Relaxed surfaces of CoNi2Be3 (P-3m1)

Miller indices refer to the conventional cell with roughly a = 3.6 Å, c = 4.5 Å. A slab's termination, or an adsorbate's site, needn't be the most stable one. Unless it was free, the lattice is the bulk crystal's, which may come from another functional.

A (11-20) slab (18 Be, 6 Co and 12 Ni atoms), relaxed in r2SCAN:
36
Lattice="4.4613 0 0 0 6.3159 0 0 0 23.1362" pbc="T T F"
Be 2.231 0 7.001
Be 3.744 2.103 7.026
Be 0.717 4.213 7.026
Co 0 0 7.056
Ni 1.506 2.095 7.059
Ni 2.955 4.22 7.059
Be 0.717 1.046 8.842
Ni 2.966 1.045 8.839
Co 0 3.158 8.815
Be 2.231 3.158 8.836
Ni 1.496 5.271 8.839
Be 3.744 5.27 8.842
Be 3.738 2.106 10.639
Be 0.723 4.209 10.639
Co 0 0 10.673
Be 2.231 0 10.653
Ni 1.496 2.104 10.655
Ni 2.965 4.212 10.655
Be 0.723 1.051 12.497
Ni 2.965 1.054 12.481
Co 0 3.158 12.463
Be 2.231 3.158 12.484
Ni 1.496 5.262 12.481
Be 3.738 5.264 12.497
Co 0 0 14.321
Be 2.231 0 14.3
Ni 1.496 2.113 14.297
Be 3.744 2.112 14.294
Be 0.717 4.204 14.294
Ni 2.966 4.203 14.297
Be 0.717 1.055 16.11
Ni 2.955 1.062 16.077
Co 0 3.158 16.08
Be 2.231 3.158 16.135
Ni 1.506 5.253 16.077
Be 3.744 5.261 16.11

A (01-12) slab (18 Be, 6 Co and 12 Ni atoms), relaxed in r2SCAN:
36
Lattice="3.6465 0 0 0 7.7326 0 0 0 23.1699" pbc="T T F"
Be 0 3.895 7.026
Be 0 6.424 7.048
Be 0 1.276 7.056
Ni 1.823 2.582 7.083
Co 1.823 5.151 7.082
Ni 1.823 7.724 7.072
Ni 0 2.586 8.84
Be 1.823 6.443 8.848
Co 0 7.728 8.843
Be 1.823 1.28 8.866
Be 1.823 3.874 8.862
Ni 0 5.15 8.871
Be 0 1.297 10.64
Co 1.823 2.579 10.672
Be 0 3.857 10.681
Ni 1.823 5.164 10.679
Be 0 6.45 10.666
Ni 1.823 7.729 10.681
Ni 0 0.009 12.488
Be 1.823 1.288 12.504
Ni 0 2.575 12.491
Be 1.823 3.881 12.489
Co 0 5.159 12.498
Be 1.823 6.441 12.53
Co 1.823 0.011 14.326
Be 0 1.295 14.322
Ni 1.823 2.588 14.299
Be 0 3.864 14.308
Ni 1.823 5.152 14.33
Be 0 6.458 14.304
Ni 0 0.014 16.098
Be 1.823 1.314 16.122
Co 0 2.587 16.088
Be 1.823 3.843 16.144
Ni 0 5.156 16.087
Be 1.823 6.463 16.114

A (10-11) slab (15 Be, 5 Co and 10 Ni atoms), relaxed in r2SCAN with the first 12 atoms held:
30
Lattice="3.6465 0 0 1.8232 5.4659 0 0 0 25.6397" pbc="T T F"
Co 1.823 1.817 10.89
Ni 3.646 3.648 10.897
Ni 1.823 5.451 10.884
Be 1.823 0.014 12.193
Be 3.646 1.795 12.165
Be 1.823 3.637 12.179
Ni 1.823 1.824 13.475
Ni 3.646 3.627 13.461
Co 1.823 5.458 13.468
Be 3.646 5.437 14.743
Be 3.646 1.813 14.757
Be 1.823 3.655 14.771
Be 3.646 1.871 7.158
Be 1.823 3.639 7.175
Be 3.646 5.416 7.158
Ni 3.646 0.014 8.281
Ni 1.823 1.799 8.275
Co 3.646 3.648 8.285
Be 1.823 0.004 9.62
Be 3.646 1.832 9.63
Be 1.823 3.619 9.599
Ni 1.823 1.803 16.028
Co 3.646 3.635 16.038
Ni 1.823 5.462 16.037
Be 3.646 1.818 17.335
Be 1.823 3.626 17.327
Be 3.646 5.453 17.345
Co 1.823 1.81 18.551
Ni 3.646 3.621 18.563
Ni 1.823 5.463 18.568

A (10-10) slab (15 Be, 5 Co and 10 Ni atoms), relaxed in r2SCAN:
30
Lattice="3.6465 0 0 0 4.4613 0 0 0 28.7571" pbc="T T F"
Ni 0 1.42 7.111
Be 0 3.674 7.123
Co 1.823 0.012 8.026
Be 1.823 2.293 8.013
Be 0 0.708 9.134
Ni 0 2.959 9.136
Be 1.823 3.754 10.148
Ni 1.823 1.508 10.161
Co 0 0.004 11.225
Be 0 2.229 11.227
Be 1.823 0.724 12.27
Ni 1.823 2.967 12.271
Ni 0 1.499 13.328
Be 0 3.743 13.323
Co 1.823 0 14.379
Be 1.823 2.231 14.379
Be 0 0.718 15.434
Ni 0 2.962 15.429
Ni 1.823 1.494 16.486
Be 1.823 3.737 16.487
Be 0 2.233 17.53
Co 0 4.458 17.532
Be 1.823 0.707 18.609
Ni 1.823 2.954 18.596
Ni 0 1.502 19.621
Be 0 3.754 19.623
Be 1.823 2.169 20.744
Co 1.823 4.449 20.732
Be 0 0.787 21.634
Ni 0 3.041 21.646
